Relaxed structures: Fd-3m ScNi2(111) on P63/mmc TaS2(0001)

4 cells of ScNi2(111) on 9 of TaS2(0001), with [1-10] along [11-20]; the film is strained by +3.1% and +3.1% in the plane and −2.0% along its normal. The learned potential PET-MAD placed the film on the substrate, for up to three pairs of terminations. DFT then relaxed up to 6 Å on each side of the interface, with the rest of the substrate held and the rest of the film rigid, and the same atoms of each slab alone.

The interface (48 Ni, 36 S, 24 Sc and 18 Ta atoms), relaxed in r2SCAN+rVV10:
126
Lattice="9.9658 0 0 -4.9829 8.6307 0 0 0 34.56" pbc="T T F"
S -0.005 1.924 6.933
S 3.317 1.924 6.933
S 6.639 1.924 6.933
S -1.666 4.801 6.933
S 1.656 4.801 6.933
S 4.978 4.801 6.933
S -3.327 7.677 6.933
S -0.005 7.677 6.933
S 3.317 7.677 6.933
Ta -0.003 0.008 8.492
Ta 3.319 0.008 8.492
Ta 6.641 0.008 8.492
Ta -1.664 2.885 8.492
Ta 1.658 2.885 8.492
Ta 4.98 2.885 8.492
Ta -3.325 5.761 8.492
Ta -0.003 5.761 8.492
Ta 3.319 5.761 8.492
S -0.001 1.929 10.038
S 3.321 1.929 10.038
S 6.643 1.929 10.038
S -1.662 4.806 10.038
S 1.66 4.806 10.038
S 4.982 4.806 10.038
S -3.323 7.683 10.038
S -0.001 7.683 10.038
S 3.321 7.683 10.038
S 8.308 0.886 12.892
S 0.079 3.894 12.892
S 6.574 3.892 12.889
S 1.671 0.969 13.017
S 4.979 0.968 13.016
S -1.656 6.736 13.016
S 3.326 3.914 13.059
S 1.72 6.695 13.061
S 4.932 6.695 13.059
Ta -1.658 2.892 14.264
Ta 1.678 2.911 14.517
Ta 4.971 2.912 14.515
Ta 0.026 5.772 14.517
Ta 6.623 5.772 14.515
Ta 1.671 8.624 14.517
Ta 4.976 8.624 14.517
Ta 3.324 0.015 14.572
Ta 3.325 5.768 14.664
S 8.307 1.154 15.929
S -0.152 3.759 15.93
S 6.804 3.761 15.927
S 1.606 1.007 16.105
S 5.044 1.008 16.105
S -1.658 6.66 16.105
S 3.326 3.81 16.335
S 1.631 6.748 16.337
S 5.023 6.746 16.335
Ni 3.323 5.77 17.735
Sc 3.329 0.014 17.835
Sc 5.604 4.449 17.85
Sc 3.343 8.402 17.85
Sc 1.042 4.457 17.851
Ni 5.616 1.341 18.149
Ni -1.653 6 18.15
Ni 1.037 1.332 18.15
Sc -1.657 2.891 18.262
Sc 0.793 7.244 18.85
Sc 3.323 2.83 18.85
Sc -4.087 7.233 18.853
Ni -0.41 0.748 19.991
Ni 7.063 0.749 19.985
Ni 0.823 2.886 19.988
Ni 5.828 2.886 19.99
Ni -2.891 5.043 19.99
Ni -0.423 5.046 19.987
Ni 2.12 5.073 20.062
Ni 4.531 5.074 20.059
Ni 3.328 7.162 20.061
Ni 2.077 0.737 20.204
Ni 4.573 0.737 20.2
Ni -1.656 7.206 20.199
Sc -1.66 2.895 21.373
Sc 3.321 2.897 21.68
Sc -4.155 7.212 21.681
Sc 0.831 7.21 21.678
Ni 8.307 0.03 21.974
Ni 0.82 4.324 21.974
Ni 5.826 4.326 21.973
Ni 3.324 0.016 22.061
Sc 0.774 1.491 22.468
Sc 5.878 1.489 22.468
Sc -1.656 5.701 22.468
Sc 3.325 5.771 22.496
Ni 3.328 1.446 23.927
Ni 8.311 1.446 23.927
Ni -0.403 3.617 23.931
Ni 2.075 3.617 23.927
Ni 4.58 3.617 23.931
Ni 7.058 3.617 23.927
Ni 0.836 5.761 23.927
Ni 5.819 5.761 23.927
Ni -2.895 7.932 23.931
Ni -0.416 7.932 23.927
Ni 2.088 7.932 23.931
Ni 4.567 7.932 23.927
Sc 0.834 1.452 25.417
Sc 5.817 1.452 25.417
Sc -1.658 5.767 25.417
Sc 3.325 5.767 25.417
Ni -1.659 2.892 25.814
Ni 3.324 2.892 25.814
Ni -4.15 7.207 25.814
Ni 0.833 7.207 25.814
Sc 3.325 0.012 26.555
Sc 8.307 0.012 26.555
Sc 0.833 4.327 26.555
Sc 5.816 4.327 26.555
Ni 0.832 0.046 27.633
Ni 5.815 0.046 27.633
Ni -0.387 2.154 27.633
Ni 2.05 2.154 27.632
Ni 4.596 2.154 27.633
Ni 7.032 2.154 27.632
Ni -1.66 4.361 27.633
Ni 3.323 4.361 27.633
Ni -2.878 6.469 27.633
Ni -0.442 6.469 27.632
Ni 2.105 6.469 27.633
Ni 4.541 6.469 27.632

The strained slab of Fd-3m ScNi2(111) alone (48 Ni and 24 Sc atoms), relaxed in r2SCAN+rVV10:
72
Lattice="9.9658 0 0 -4.9829 8.6307 0 0 0 23.04" pbc="T T F"
Sc 3.326 0.016 6.551
Sc 8.309 0.016 6.551
Sc 0.835 4.331 6.551
Sc 5.818 4.331 6.551
Ni 0.821 1.461 6.978
Ni 5.803 1.461 6.978
Ni -1.671 5.776 6.978
Ni 3.312 5.776 6.978
Sc -1.655 2.892 7.61
Sc 3.327 2.892 7.61
Sc -4.147 7.207 7.61
Sc 0.836 7.207 7.61
Ni 2.082 0.733 8.887
Ni 4.553 0.731 8.888
Ni 7.065 0.733 8.887
Ni 9.535 0.731 8.888
Ni 0.828 2.91 8.887
Ni 5.811 2.91 8.887
Ni -0.409 5.048 8.887
Ni 2.061 5.046 8.888
Ni 4.574 5.048 8.887
Ni 7.044 5.046 8.888
Ni -1.664 7.225 8.887
Ni 3.319 7.225 8.887
Sc -1.669 2.899 10.47
Sc 3.314 2.899 10.47
Sc -4.161 7.214 10.47
Sc 0.822 7.214 10.47
Ni 3.32 0.017 10.842
Ni 8.303 0.017 10.842
Ni 0.829 4.332 10.842
Ni 5.812 4.332 10.842
Sc 0.832 1.455 11.28
Sc 5.815 1.455 11.28
Sc -1.66 5.771 11.28
Sc 3.323 5.771 11.28
Ni 3.323 1.447 12.76
Ni 8.306 1.447 12.76
Ni -0.408 3.617 12.763
Ni 2.071 3.617 12.76
Ni 4.575 3.617 12.763
Ni 7.054 3.617 12.76
Ni 0.832 5.762 12.76
Ni 5.815 5.762 12.76
Ni -2.899 7.933 12.763
Ni -0.421 7.933 12.76
Ni 2.084 7.933 12.763
Ni 4.562 7.933 12.76
Sc 0.829 1.452 14.249
Sc 5.812 1.452 14.249
Sc -1.662 5.768 14.249
Sc 3.321 5.768 14.249
Ni -1.663 2.893 14.646
Ni 3.32 2.893 14.646
Ni -4.154 7.208 14.646
Ni 0.829 7.208 14.646
Sc 3.32 0.012 15.388
Sc 8.303 0.012 15.388
Sc 0.829 4.328 15.388
Sc 5.811 4.328 15.388
Ni 0.827 0.046 16.466
Ni 5.81 0.046 16.466
Ni -0.391 2.154 16.466
Ni 2.045 2.154 16.464
Ni 4.592 2.154 16.466
Ni 7.028 2.154 16.464
Ni -1.664 4.362 16.466
Ni 3.319 4.362 16.466
Ni -2.883 6.47 16.466
Ni -0.447 6.47 16.464
Ni 2.1 6.47 16.466
Ni 4.537 6.47 16.464

The interface (48 Ni, 36 S, 24 Sc and 18 Ta atoms), relaxed in r2SCAN+rVV10:
126
Lattice="9.9658 0 0 -4.9829 8.6307 0 0 0 34.56" pbc="T T F"
S -0.005 1.924 6.808
S 3.317 1.924 6.808
S 6.639 1.924 6.808
S -1.666 4.801 6.808
S 1.656 4.801 6.808
S 4.978 4.801 6.808
S -3.327 7.677 6.808
S -0.005 7.677 6.808
S 3.317 7.677 6.808
Ta -0.003 0.008 8.367
Ta 3.319 0.008 8.367
Ta 6.641 0.008 8.367
Ta -1.664 2.885 8.367
Ta 1.658 2.885 8.367
Ta 4.98 2.885 8.367
Ta -3.325 5.761 8.367
Ta -0.003 5.761 8.367
Ta 3.319 5.761 8.367
S -0.001 1.929 9.913
S 3.321 1.929 9.913
S 6.643 1.929 9.913
S -1.662 4.806 9.913
S 1.66 4.806 9.913
S 4.982 4.806 9.913
S -3.323 7.683 9.913
S -0.001 7.683 9.913
S 3.321 7.683 9.913
S 1.671 0.92 12.858
S 4.992 0.955 12.946
S 8.321 0.956 12.94
S -0.009 3.819 12.856
S 3.356 3.821 12.86
S 6.657 3.839 12.944
S -1.686 6.734 12.855
S 1.675 6.739 12.855
S 5.027 6.733 12.855
Ta -0.036 5.78 14.339
Ta 3.378 5.784 14.347
Ta 1.669 2.821 14.351
Ta -3.314 5.801 14.445
Ta -4.936 8.609 14.448
Ta -1.692 8.609 14.448
Ta 6.658 0.006 14.47
Ta -1.655 2.871 14.47
Ta 4.998 2.875 14.47
S 0.071 3.88 15.888
S 3.265 3.877 15.888
S 1.664 6.637 15.888
S 4.953 0.935 16.038
S 8.354 0.935 16.044
S 6.654 3.886 16.038
S -1.625 6.697 16.044
S 4.968 6.697 16.048
S 1.671 0.984 16.053
Ni -3.299 6.102 17.504
Ni -4.624 8.419 17.546
Ni -1.965 8.423 17.523
Ni -0.89 1.907 17.906
Ni 4.269 1.909 17.901
Ni -2.072 3.965 17.88
Ni 5.453 3.964 17.893
Ni 0.504 8.428 17.877
Ni 2.879 8.432 17.898
Ni 0.418 4.042 17.986
Ni 2.957 4.041 17.991
Ni 1.686 6.234 17.984
Sc 1.688 1.864 18.843
Sc -0.834 6.225 18.823
Sc 4.209 6.223 18.838
Sc 6.673 1.886 19.152
Ni -3.288 7.637 19.505
Ni -0.817 3.321 19.802
Ni 4.196 3.32 19.805
Ni 1.688 7.664 19.799
Sc 4.133 0.418 20.074
Sc 9.217 0.42 20.079
Sc 6.677 4.822 20.07
Sc 1.688 4.773 20.181
Ni 1.691 0.457 21.536
Ni -2.046 6.924 21.538
Ni 5.423 6.921 21.537
Ni 6.671 0.473 21.646
Ni 0.453 2.589 21.622
Ni 2.921 2.589 21.626
Ni 5.444 2.603 21.646
Ni 7.9 2.603 21.649
Ni -0.817 4.792 21.624
Ni 4.191 4.792 21.624
Ni 0.416 6.929 21.625
Ni 2.959 6.931 21.621
Sc 4.178 0.455 23.077
Sc 9.161 0.455 23.077
Sc 1.687 4.771 23.077
Sc 6.67 4.771 23.077
Ni 1.683 1.892 23.537
Ni 6.666 1.892 23.537
Ni -0.808 6.207 23.537
Ni 4.175 6.207 23.537
Sc -0.806 3.332 23.917
Sc 4.177 3.332 23.917
Sc -3.297 7.647 23.917
Sc 1.686 7.647 23.917
Ni 0.438 1.171 25.48
Ni 2.925 1.172 25.48
Ni 5.42 1.171 25.48
Ni 7.908 1.172 25.48
Ni 1.683 3.324 25.48
Ni 6.666 3.324 25.48
Ni -2.054 5.487 25.48
Ni 0.434 5.488 25.48
Ni 2.929 5.487 25.48
Ni 5.417 5.488 25.48
Ni -0.808 7.64 25.48
Ni 4.175 7.64 25.48
Sc -0.801 3.328 26.824
Sc 4.182 3.328 26.824
Sc -3.293 7.644 26.824
Sc 1.69 7.644 26.824
Ni 4.177 0.45 27.392
Ni 9.16 0.45 27.392
Ni 1.686 4.766 27.392
Ni 6.669 4.766 27.392
Sc 1.687 1.888 27.801
Sc 6.67 1.888 27.801
Sc -0.805 6.203 27.801
Sc 4.178 6.203 27.801

The strained slab of Fd-3m ScNi2(111) alone (48 Ni and 24 Sc atoms), relaxed in r2SCAN+rVV10:
72
Lattice="9.9658 0 0 -4.9829 8.6307 0 0 0 23.04" pbc="T T F"
Ni -0.805 1.87 6.576
Ni 4.179 1.869 6.577
Ni -2.069 4.059 6.571
Ni 0.459 4.059 6.577
Ni 2.914 4.059 6.571
Ni 5.443 4.058 6.577
Ni -3.296 6.185 6.576
Ni 1.687 6.185 6.577
Ni -4.561 8.374 6.571
Ni -2.032 8.374 6.576
Ni 0.422 8.375 6.572
Ni 2.951 8.375 6.577
Sc 1.684 1.892 7.645
Sc -0.807 6.208 7.648
Sc 4.175 6.207 7.646
Sc 6.669 1.892 7.651
Ni -0.806 3.329 8.386
Ni 4.176 3.329 8.386
Ni -3.298 7.644 8.386
Ni 1.685 7.644 8.386
Sc 4.177 0.453 8.801
Sc 9.164 0.451 8.801
Sc 1.687 4.767 8.801
Sc 6.668 4.769 8.801
Ni 1.687 0.458 10.275
Ni 6.669 0.458 10.276
Ni 0.447 2.606 10.272
Ni 2.927 2.607 10.277
Ni 5.43 2.606 10.272
Ni 7.91 2.606 10.277
Ni -0.805 4.773 10.276
Ni 4.178 4.774 10.275
Ni -2.045 6.922 10.272
Ni 0.435 6.922 10.277
Ni 2.938 6.922 10.272
Ni 5.418 6.922 10.277
Sc 4.182 0.451 11.741
Sc 9.165 0.451 11.741
Sc 1.69 4.766 11.741
Sc 6.673 4.766 11.741
Ni 1.687 1.887 12.201
Ni 6.67 1.887 12.201
Ni -0.805 6.202 12.201
Ni 4.178 6.202 12.201
Sc -0.802 3.327 12.581
Sc 4.181 3.327 12.581
Sc -3.294 7.642 12.581
Sc 1.689 7.642 12.581
Ni 0.441 1.167 14.145
Ni 2.929 1.168 14.144
Ni 5.424 1.167 14.145
Ni 7.912 1.168 14.144
Ni 1.687 3.32 14.144
Ni 6.67 3.32 14.144
Ni -2.05 5.482 14.145
Ni 0.437 5.483 14.144
Ni 2.933 5.482 14.145
Ni 5.42 5.483 14.144
Ni -0.805 7.635 14.144
Ni 4.178 7.635 14.144
Sc -0.798 3.324 15.488
Sc 4.185 3.324 15.488
Sc -3.289 7.639 15.488
Sc 1.694 7.639 15.488
Ni 4.181 0.446 16.056
Ni 9.164 0.446 16.056
Ni 1.689 4.761 16.056
Ni 6.672 4.761 16.056
Sc 1.69 1.883 16.466
Sc 6.673 1.883 16.466
Sc -0.801 6.198 16.466
Sc 4.182 6.198 16.466

The interface (48 Ni, 36 S, 24 Sc and 18 Ta atoms), relaxed in r2SCAN+rVV10:
126
Lattice="9.9658 0 0 -4.9829 8.6307 0 0 0 35.84" pbc="T T F"
S -0.005 1.924 6.96
S 3.317 1.924 6.96
S 6.639 1.924 6.96
S -1.666 4.801 6.96
S 1.656 4.801 6.96
S 4.978 4.801 6.96
S -3.327 7.677 6.96
S -0.005 7.677 6.96
S 3.317 7.677 6.96
Ta -0.003 0.008 8.52
Ta 3.319 0.008 8.52
Ta 6.641 0.008 8.52
Ta -1.664 2.885 8.52
Ta 1.658 2.885 8.52
Ta 4.98 2.885 8.52
Ta -3.325 5.761 8.52
Ta -0.003 5.761 8.52
Ta 3.319 5.761 8.52
S -0.001 1.929 10.065
S 3.321 1.929 10.065
S 6.643 1.929 10.065
S -1.662 4.806 10.065
S 1.66 4.806 10.065
S 4.982 4.806 10.065
S -3.323 7.683 10.065
S -0.001 7.683 10.065
S 3.321 7.683 10.065
S 1.659 0.981 13.033
S 4.969 0.963 12.985
S 8.311 0.962 12.982
S 0.028 3.865 13.017
S 3.287 3.864 13.021
S 6.64 3.857 12.983
S -1.651 6.715 13.034
S 1.657 6.687 13.018
S 4.969 6.716 13.032
Ta -0.001 0.009 14.547
Ta 3.309 0.007 14.546
Ta -1.642 2.905 14.5
Ta 4.949 2.904 14.502
Ta -3.327 5.772 14.544
Ta 1.653 8.612 14.501
Ta 1.653 2.901 14.584
Ta 0.007 5.758 14.585
Ta 3.304 5.76 14.583
S 5.029 1 16.07
S 8.243 1.003 16.064
S 6.639 3.785 16.067
S 1.658 0.966 16.183
S -0.056 3.817 16.166
S 3.362 3.822 16.169
S -1.67 6.724 16.183
S 4.981 6.725 16.181
S 1.657 6.781 16.166
Sc 1.642 4.811 17.696
Sc 9.72 0.15 17.844
Sc 6.636 5.491 17.847
Sc 3.556 0.138 17.852
Ni 0.357 2.654 19.445
Ni 2.874 2.661 19.446
Ni -0.869 4.79 19.445
Ni 4.106 4.793 19.442
Ni 0.385 6.965 19.446
Ni 2.849 6.976 19.444
Ni 6.59 0.46 19.461
Ni 5.323 2.665 19.465
Ni 7.871 2.664 19.461
Ni 1.631 0.475 19.565
Ni -2.129 6.972 19.567
Ni 5.372 6.968 19.564
Sc 4.165 0.518 20.816
Sc 9.039 0.521 20.807
Sc 6.604 4.744 20.81
Sc 1.618 4.806 20.76
Ni 6.601 1.928 21.303
Ni 1.618 1.978 21.319
Ni -0.829 6.216 21.318
Ni 4.066 6.218 21.317
Sc -0.863 3.371 21.762
Sc 4.103 3.371 21.763
Sc -3.365 7.681 21.809
Sc 1.621 7.67 21.762
Ni 0.374 1.211 23.221
Ni 2.869 1.211 23.219
Ni 5.361 1.208 23.23
Ni 7.849 1.207 23.225
Ni 1.623 3.377 23.239
Ni 6.604 3.361 23.229
Ni -2.113 5.519 23.221
Ni 0.387 5.515 23.236
Ni 2.856 5.514 23.238
Ni 5.355 5.517 23.217
Ni -0.867 7.677 23.221
Ni 4.108 7.678 23.221
Sc -0.87 3.364 24.718
Sc 4.113 3.364 24.718
Sc -3.362 7.679 24.718
Sc 1.621 7.679 24.718
Ni 4.11 0.489 25.149
Ni 9.093 0.489 25.149
Ni 1.618 4.804 25.149
Ni 6.601 4.804 25.149
Sc 1.621 1.925 25.582
Sc 6.604 1.925 25.582
Sc -0.871 6.24 25.582
Sc 4.112 6.24 25.582
Ni -0.87 1.929 27.052
Ni 4.113 1.929 27.052
Ni -2.118 4.084 27.052
Ni 0.369 4.085 27.051
Ni 2.865 4.084 27.052
Ni 5.352 4.085 27.051
Ni -3.361 6.244 27.052
Ni 1.622 6.244 27.052
Ni -4.609 8.4 27.052
Ni -2.122 8.4 27.051
Ni 0.374 8.4 27.052
Ni 2.861 8.4 27.051
Sc 1.625 1.925 28.497
Sc 6.608 1.925 28.497
Sc -0.867 6.24 28.497
Sc 4.116 6.24 28.497
Ni -0.871 3.368 28.898
Ni 4.112 3.368 28.898
Ni -3.362 7.684 28.898
Ni 1.621 7.684 28.898

The strained slab of Fd-3m ScNi2(111) alone (48 Ni and 24 Sc atoms), relaxed in r2SCAN+rVV10:
72
Lattice="9.9658 0 0 -4.9829 8.6307 0 0 0 24" pbc="T T F"
Sc 4.11 0.479 6.631
Sc 9.067 0.491 6.634
Sc 1.592 4.816 6.635
Sc 6.596 4.794 6.629
Ni 1.614 0.463 7.89
Ni 6.582 0.467 7.877
Ni 0.337 2.651 7.894
Ni 2.87 2.66 7.891
Ni 5.324 2.66 7.89
Ni 7.853 2.66 7.875
Ni -0.88 4.78 7.875
Ni 4.09 4.786 7.886
Ni -2.15 6.966 7.882
Ni 0.379 6.975 7.877
Ni 2.828 6.98 7.889
Ni 5.362 6.976 7.886
Sc 4.1 0.491 9.413
Sc 9.092 0.485 9.415
Sc 1.613 4.797 9.416
Sc 6.59 4.804 9.411
Ni 1.612 1.923 9.768
Ni 6.596 1.925 9.765
Ni -0.879 6.238 9.764
Ni 4.103 6.241 9.766
Sc -0.879 3.361 10.237
Sc 4.108 3.363 10.244
Sc -3.365 7.675 10.242
Sc 1.614 7.678 10.236
Ni 0.373 1.209 11.719
Ni 2.851 1.21 11.72
Ni 5.355 1.21 11.717
Ni 7.833 1.209 11.716
Ni 1.61 3.356 11.719
Ni 6.594 3.357 11.717
Ni -2.121 5.525 11.716
Ni 0.358 5.525 11.717
Ni 2.863 5.525 11.717
Ni 5.341 5.525 11.718
Ni -0.881 7.672 11.716
Ni 4.103 7.671 11.718
Sc -0.881 3.363 13.206
Sc 4.102 3.363 13.206
Sc -3.373 7.678 13.206
Sc 1.61 7.678 13.206
Ni 4.099 0.488 13.636
Ni 9.082 0.488 13.636
Ni 1.607 4.803 13.636
Ni 6.59 4.803 13.636
Sc 1.61 1.924 14.069
Sc 6.593 1.924 14.069
Sc -0.882 6.24 14.069
Sc 4.101 6.24 14.069
Ni -0.881 1.928 15.539
Ni 4.102 1.928 15.539
Ni -2.129 4.084 15.539
Ni 0.359 4.084 15.539
Ni 2.854 4.084 15.539
Ni 5.341 4.084 15.539
Ni -3.372 6.244 15.539
Ni 1.611 6.244 15.539
Ni -4.62 8.399 15.539
Ni -2.133 8.4 15.539
Ni 0.363 8.399 15.539
Ni 2.85 8.4 15.539
Sc 1.614 1.925 16.985
Sc 6.597 1.925 16.985
Sc -0.877 6.24 16.985
Sc 4.106 6.24 16.985
Ni -0.881 3.368 17.385
Ni 4.101 3.368 17.385
Ni -3.373 7.683 17.385
Ni 1.61 7.683 17.385
